Relaxed structures: P4/nmm SnO(001) on I-43d Bi4Si3O12(100)

8 cells of SnO(001) on 1 of Bi4Si3O12(100), with [1-10] along [001]; the film is strained by −4.7% and −4.7% in the plane and +4.2% along its normal. The learned potential PET-MAD placed the film on the substrate, for up to three pairs of terminations. DFT then relaxed up to 6 Å on each side of the interface, with the rest of the substrate held and the rest of the film rigid, and the same atoms of each slab alone.

The interface (32 Bi, 176 O, 24 Si and 80 Sn atoms), relaxed in r2SCAN+rVV10:
312
Lattice="10.2388 0 0 0 10.2388 0 0 0 60.48" pbc="T T F"
O 5.059 0.026 7.305
O 3.492 2.33 7.265
Si 4.612 1.431 7.966
O 4.052 5.006 8.412
O 1.182 4.825 8.53
Bi 3.845 8.925 8.532
O 5.817 2.278 8.721
Bi 1.823 2.095 8.778
O 9.797 1.547 9.165
Si 2.65 5.071 9.209
O 5.632 8.186 9.172
O 3.74 0.775 9.274
O 8.189 3.725 9.525
Bi 5.773 4.239 9.521
Bi 9.572 5.408 9.902
O 7.503 6.41 9.851
O 2.654 6.431 10.079
Si 9.009 2.445 10.201
O 2.712 3.661 10.164
Si 6.514 7.585 10.377
O 3.141 9.016 10.789
O 1.729 1.225 10.962
O 7.296 8.872 11.067
Bi 5.981 0.85 11.212
O 8.119 1.488 11.194
O 10.002 3.43 11.182
Bi 9.396 9.433 11.271
O 5.53 6.952 11.544
O 5.628 3.016 11.648
Si 2.539 0.011 11.672
O 9.674 7.285 11.707
Bi 3.343 6.974 12.007
Bi 1.866 3.362 12.177
O 1.183 5.471 12.309
O 3.84 4.78 12.438
O 3.794 0.629 12.541
O 1.363 9.545 12.594
Si 5.085 3.884 12.942
Si 0.015 6.396 12.944
O 6.462 0.614 13.323
O 8.897 9.624 13.323
O 6.337 4.734 13.552
O 9.021 5.505 13.552
Bi 8.508 3.389 13.767
Bi 6.85 6.85 13.767
Si 7.679 0 14.217
O 4.505 2.945 14.155
O 0.614 7.294 14.155
O 0.386 3.174 14.28
O 4.734 7.065 14.28
Bi 4.29 0.829 14.668
Bi 0.829 9.409 14.668
O 2.174 1.342 14.883
O 2.945 8.897 14.883
O 8.293 1.218 15.112
O 7.065 9.021 15.112
Si 1.28 2.56 15.497
Si 3.84 7.679 15.497
O 8.293 3.902 15.883
O 7.065 6.337 15.883
O 2.174 3.777 16.111
O 2.945 6.462 16.111
Bi 4.29 4.29 16.327
Bi 0.829 5.949 16.327
O 0.386 1.945 16.715
O 4.734 8.293 16.715
O 4.505 2.174 16.84
Si 7.679 5.119 16.777
O 0.614 8.065 16.84
Bi 8.508 1.73 17.228
Bi 6.85 8.508 17.228
O 6.337 0.386 17.443
O 9.021 9.853 17.443
O 6.462 4.505 17.672
O 8.897 5.734 17.672
Si 5.119 1.28 18.057
Si 0 8.959 18.057
O 3.777 4.505 18.443
O 1.342 5.734 18.443
O 3.902 0.386 18.671
O 1.218 9.853 18.671
Bi 1.73 1.73 18.886
Bi 3.389 8.508 18.886
O 5.734 2.174 19.275
Si 2.56 5.119 19.337
O 9.624 8.065 19.275
O 9.853 1.945 19.399
O 5.505 8.293 19.399
Bi 5.949 4.29 19.787
Bi 9.409 5.949 19.787
O 8.065 3.777 20.002
O 7.294 6.462 20.002
O 1.945 3.902 20.231
O 3.174 6.337 20.231
Si 8.959 2.56 20.617
Si 6.399 7.679 20.617
O 1.945 1.218 21.002
O 3.174 9.021 21.002
O 8.065 1.342 21.231
O 7.294 8.897 21.231
Bi 5.949 0.829 21.446
Bi 9.409 9.409 21.446
O 9.853 3.174 21.834
O 5.505 7.065 21.834
Si 2.56 0 21.897
O 5.734 2.945 21.959
O 9.624 7.294 21.959
Bi 1.73 3.389 22.347
Bi 3.389 6.85 22.347
O 3.902 4.734 22.562
O 1.218 5.505 22.562
O 3.759 0.638 22.793
O 1.329 9.632 22.785
Si 5.12 3.846 23.181
Si -0.001 6.401 23.174
O 6.435 0.566 23.524
O 8.877 9.526 23.529
O 6.361 4.763 23.717
O 9.021 5.534 23.819
Bi 8.519 3.429 23.943
Bi 6.782 6.853 23.985
O 4.545 2.954 24.41
O 0.622 7.271 24.415
Si 7.68 10.215 24.378
O 4.716 7.092 24.496
O 0.408 3.316 24.62
Bi 4.249 0.833 24.947
Bi 0.853 9.444 24.911
O 2.117 1.345 25.126
O 2.935 8.914 25.051
O 8.351 1.242 25.151
O 7.052 9.069 25.342
Si 3.833 7.717 25.742
Si 1.272 2.578 25.814
O 7.965 3.825 26.035
O 7.139 6.416 26.28
Bi 0.932 5.971 26.416
O 2.977 6.553 26.418
O 2.27 3.67 26.493
O 4.768 8.476 26.819
O 0.287 1.964 26.945
Bi 4.44 3.626 26.888
Si 7.843 5.099 27.064
O 0.643 8.064 27.099
Bi 8.476 1.769 27.231
Bi 6.774 8.358 27.363
O 9 9.86 27.371
O 9.263 5.519 27.665
Si 9.951 8.828 28.168
O 6.872 4.577 28.282
O 8.957 7.898 29.1
O 0.534 9.498 29.448
Sn 1.964 0.91 29.805
Sn 6.822 6.113 29.763
Sn 1.681 6.015 29.936
Sn 9.347 3.34 30.007
Sn 4.263 3.578 30.01
Sn 4.53 8.745 30.247
Sn 6.948 1.065 30.342
O 8.091 4.946 30.919
O 3.099 7.298 30.914
Sn 9.534 8.607 30.914
O 5.465 5.057 30.989
O 0.52 1.841 31.134
O 0.369 4.523 31.115
O 3.11 2.262 31.223
O 2.892 4.761 31.165
O 5.608 2.501 31.281
O 0.58 7.076 31.446
O 3.038 9.911 31.352
O 8.275 10.086 31.491
O 8.186 2.421 31.576
O 5.713 10.176 31.605
O 5.448 7.676 31.835
O 8.192 7.462 31.899
Sn 1.689 3.384 32.347
O 0.422 9.56 32.28
Sn 6.824 3.831 32.404
Sn 4.21 6.1 32.413
Sn 9.394 5.82 32.52
Sn 4.265 1.108 32.593
Sn 2.087 8.448 32.64
Sn 9.56 1.072 32.769
Sn 6.826 8.745 32.932
Sn 1.738 1.05 35.486
Sn 6.857 1.05 35.486
Sn 4.298 3.61 35.486
Sn 9.417 3.61 35.486
Sn 1.738 6.169 35.486
Sn 6.857 6.169 35.486
Sn 4.298 8.729 35.486
Sn 9.417 8.729 35.486
O 0.458 2.329 36.696
O 3.017 2.329 36.695
O 5.577 2.329 36.696
O 8.137 2.329 36.695
O 0.458 4.888 36.695
O 3.018 4.889 36.696
O 5.577 4.888 36.695
O 8.137 4.889 36.696
O 0.458 7.449 36.696
O 3.017 7.448 36.695
O 5.577 7.449 36.696
O 8.137 7.448 36.695
O 0.458 10.008 36.695
O 3.018 10.008 36.696
O 5.577 10.008 36.695
O 8.137 10.008 36.696
Sn 4.299 1.049 37.906
Sn 9.418 1.049 37.906
Sn 1.739 3.609 37.906
Sn 6.858 3.609 37.906
Sn 4.299 6.169 37.906
Sn 9.418 6.169 37.906
Sn 1.739 8.729 37.906
Sn 6.858 8.729 37.906
Sn 1.738 1.05 40.459
Sn 6.857 1.05 40.459
Sn 4.298 3.61 40.459
Sn 9.417 3.61 40.459
Sn 1.738 6.169 40.459
Sn 6.857 6.169 40.459
Sn 4.298 8.729 40.459
Sn 9.417 8.729 40.459
O 0.458 2.329 41.668
O 3.017 2.329 41.667
O 5.577 2.329 41.668
O 8.137 2.329 41.667
O 0.458 4.888 41.667
O 3.018 4.889 41.668
O 5.577 4.888 41.667
O 8.137 4.889 41.668
O 0.458 7.449 41.668
O 3.017 7.448 41.667
O 5.577 7.449 41.668
O 8.137 7.448 41.667
O 0.458 10.008 41.667
O 3.018 10.008 41.668
O 5.577 10.008 41.667
O 8.137 10.008 41.668
Sn 4.299 1.049 42.878
Sn 9.418 1.049 42.878
Sn 1.739 3.609 42.878
Sn 6.858 3.609 42.878
Sn 4.299 6.169 42.878
Sn 9.418 6.169 42.878
Sn 1.739 8.729 42.878
Sn 6.858 8.729 42.878
Sn 1.738 1.05 45.431
Sn 6.857 1.05 45.431
Sn 4.298 3.61 45.431
Sn 9.417 3.61 45.431
Sn 1.738 6.169 45.431
Sn 6.857 6.169 45.431
Sn 4.298 8.729 45.431
Sn 9.417 8.729 45.431
O 0.458 2.329 46.641
O 3.017 2.329 46.64
O 5.577 2.329 46.641
O 8.137 2.329 46.64
O 0.458 4.888 46.64
O 3.018 4.889 46.641
O 5.577 4.888 46.64
O 8.137 4.889 46.641
O 0.458 7.449 46.641
O 3.017 7.448 46.64
O 5.577 7.449 46.641
O 8.137 7.448 46.64
O 0.458 10.008 46.64
O 3.018 10.008 46.641
O 5.577 10.008 46.64
O 8.137 10.008 46.641
Sn 4.299 1.049 47.851
Sn 9.418 1.049 47.851
Sn 1.739 3.609 47.851
Sn 6.858 3.609 47.851
Sn 4.299 6.169 47.851
Sn 9.418 6.169 47.851
Sn 1.739 8.729 47.851
Sn 6.858 8.729 47.851
Sn 1.736 1.059 50.646
Sn 6.855 1.059 50.646
Sn 4.295 3.619 50.646
Sn 9.415 3.619 50.646
Sn 1.736 6.179 50.646
Sn 6.855 6.179 50.646
Sn 4.295 8.739 50.646
Sn 9.415 8.739 50.646
O 0.455 2.339 51.854
O 3.013 2.339 51.854
O 5.574 2.339 51.854
O 8.132 2.339 51.854
O 0.453 4.899 51.854
O 3.014 4.899 51.854
O 5.573 4.899 51.854
O 8.134 4.899 51.854
O 0.455 7.459 51.854
O 3.013 7.459 51.854
O 5.574 7.459 51.854
O 8.132 7.459 51.854
O 0.453 10.018 51.854
O 3.014 10.018 51.854
O 5.573 10.018 51.854
O 8.134 10.018 51.854
Sn 4.295 1.06 53.078
Sn 9.415 1.06 53.078
Sn 1.735 3.62 53.078
Sn 6.855 3.62 53.078
Sn 4.295 6.179 53.078
Sn 9.415 6.179 53.078
Sn 1.735 8.739 53.078
Sn 6.855 8.739 53.078

The strained slab of P4/nmm SnO(001) alone (80 O and 80 Sn atoms), relaxed in r2SCAN+rVV10:
160
Lattice="10.2388 0 0 0 10.2388 0 0 0 35.84" pbc="T T F"
Sn 1.705 1.105 6.563
Sn 6.824 1.105 6.563
Sn 4.265 3.665 6.563
Sn 9.384 3.665 6.563
Sn 1.705 6.224 6.563
Sn 6.824 6.225 6.563
Sn 4.265 8.784 6.564
Sn 9.384 8.784 6.564
O 0.425 2.385 7.777
O 2.985 2.385 7.777
O 5.544 2.385 7.777
O 8.104 2.385 7.777
O 0.425 4.945 7.777
O 2.984 4.944 7.777
O 5.545 4.945 7.777
O 8.104 4.944 7.777
O 0.425 7.504 7.777
O 2.984 7.505 7.777
O 5.545 7.504 7.777
O 8.104 7.505 7.777
O 0.425 10.064 7.777
O 2.985 10.063 7.777
O 5.544 10.064 7.777
O 8.104 10.064 7.777
Sn 4.265 1.105 8.988
Sn 9.384 1.105 8.989
Sn 1.705 3.664 8.988
Sn 6.824 3.664 8.988
Sn 4.265 6.224 8.988
Sn 9.384 6.224 8.988
Sn 1.705 8.784 8.988
Sn 6.824 8.784 8.988
Sn 1.708 1.099 11.736
Sn 6.827 1.099 11.736
Sn 4.267 3.658 11.736
Sn 9.387 3.658 11.736
Sn 1.708 6.218 11.736
Sn 6.827 6.218 11.736
Sn 4.267 8.778 11.736
Sn 9.387 8.778 11.736
O 0.427 2.378 12.946
O 2.987 2.378 12.945
O 5.547 2.378 12.946
O 8.106 2.378 12.945
O 0.427 4.937 12.945
O 2.987 4.938 12.946
O 5.546 4.937 12.945
O 8.106 4.938 12.946
O 0.427 7.498 12.946
O 2.987 7.497 12.945
O 5.547 7.498 12.946
O 8.106 7.497 12.945
O 0.427 10.057 12.945
O 2.987 10.057 12.946
O 5.546 10.057 12.945
O 8.106 10.057 12.946
Sn 4.268 1.098 14.156
Sn 9.387 1.098 14.156
Sn 1.708 3.658 14.156
Sn 6.828 3.658 14.156
Sn 4.268 6.218 14.156
Sn 9.387 6.218 14.156
Sn 1.708 8.777 14.156
Sn 6.828 8.777 14.156
Sn 1.708 1.099 16.709
Sn 6.827 1.099 16.709
Sn 4.267 3.658 16.709
Sn 9.387 3.658 16.709
Sn 1.708 6.218 16.709
Sn 6.827 6.218 16.709
Sn 4.267 8.778 16.709
Sn 9.387 8.778 16.709
O 0.427 2.378 17.918
O 2.987 2.378 17.917
O 5.547 2.378 17.918
O 8.106 2.378 17.917
O 0.427 4.937 17.917
O 2.987 4.938 17.918
O 5.546 4.937 17.917
O 8.106 4.938 17.918
O 0.427 7.498 17.918
O 2.987 7.497 17.917
O 5.547 7.498 17.918
O 8.106 7.497 17.917
O 0.427 10.057 17.917
O 2.987 10.057 17.918
O 5.546 10.057 17.917
O 8.106 10.057 17.918
Sn 4.268 1.098 19.128
Sn 9.387 1.098 19.128
Sn 1.708 3.658 19.128
Sn 6.828 3.658 19.128
Sn 4.268 6.218 19.128
Sn 9.387 6.218 19.128
Sn 1.708 8.777 19.128
Sn 6.828 8.777 19.128
Sn 1.708 1.099 21.681
Sn 6.827 1.099 21.681
Sn 4.267 3.658 21.681
Sn 9.387 3.658 21.681
Sn 1.708 6.218 21.681
Sn 6.827 6.218 21.681
Sn 4.267 8.778 21.681
Sn 9.387 8.778 21.681
O 0.427 2.378 22.891
O 2.987 2.378 22.89
O 5.547 2.378 22.891
O 8.106 2.378 22.89
O 0.427 4.937 22.89
O 2.987 4.938 22.891
O 5.546 4.937 22.89
O 8.106 4.938 22.891
O 0.427 7.498 22.891
O 2.987 7.497 22.89
O 5.547 7.498 22.891
O 8.106 7.497 22.89
O 0.427 10.057 22.89
O 2.987 10.057 22.891
O 5.546 10.057 22.89
O 8.106 10.057 22.891
Sn 4.268 1.098 24.101
Sn 9.387 1.098 24.101
Sn 1.708 3.658 24.101
Sn 6.828 3.658 24.101
Sn 4.268 6.218 24.101
Sn 9.387 6.218 24.101
Sn 1.708 8.777 24.101
Sn 6.828 8.777 24.101
Sn 1.705 1.108 26.896
Sn 6.824 1.108 26.896
Sn 4.265 3.668 26.896
Sn 9.384 3.668 26.896
Sn 1.705 6.228 26.896
Sn 6.824 6.228 26.896
Sn 4.265 8.787 26.896
Sn 9.384 8.787 26.896
O 0.424 2.388 28.104
O 2.982 2.388 28.104
O 5.543 2.388 28.104
O 8.102 2.388 28.104
O 0.423 4.948 28.104
O 2.984 4.948 28.104
O 5.542 4.948 28.104
O 8.103 4.948 28.104
O 0.424 7.507 28.104
O 2.982 7.508 28.104
O 5.543 7.507 28.104
O 8.102 7.508 28.104
O 0.423 10.067 28.104
O 2.984 10.067 28.104
O 5.542 10.067 28.104
O 8.103 10.067 28.104
Sn 4.264 1.109 29.328
Sn 9.384 1.109 29.328
Sn 1.705 3.669 29.328
Sn 6.824 3.669 29.328
Sn 4.264 6.228 29.328
Sn 9.384 6.228 29.328
Sn 1.705 8.788 29.328
Sn 6.824 8.788 29.328
